Relaxed surfaces of SrBaPdO3 (Fddd)

Miller indices refer to the conventional cell with roughly a = 7.3 Å, b = 8.1 Å, c = 26.1 Å. A slab's termination, or an adsorbate's site, needn't be the most stable one. Unless it was free, the lattice is the bulk crystal's, which may come from another functional.

A (001) slab (4 Ba, 12 O, 4 Pd and 4 Sr atoms), relaxed in r2SCAN+rVV10:
24
Lattice="5.4586 0 0 -0.4191 5.4425 0 0 0 26.4726" pbc="T T F"
O 0 0 7.924
O 2.52 2.721 7.95
Ba 2.729 0 7.996
Sr -0.21 2.721 8.124
Pd 0 0 9.971
O 4.164 1.549 9.95
Pd 2.52 2.721 9.993
O 0.876 3.893 9.95
Ba 2.729 0 11.87
Sr -0.21 2.721 11.897
O 0 0 12.026
O 2.52 2.721 12.072
O 2.729 0 14.447
O -0.21 2.721 14.401
Ba 0 0 14.603
Sr 2.52 2.721 14.575
Pd 2.729 0 16.502
O 1.434 1.549 16.522
Pd -0.21 2.721 16.48
O 3.605 3.893 16.522
Sr 2.52 2.721 18.349
Ba 0 0 18.477
O 2.729 0 18.549
O -0.21 2.721 18.523
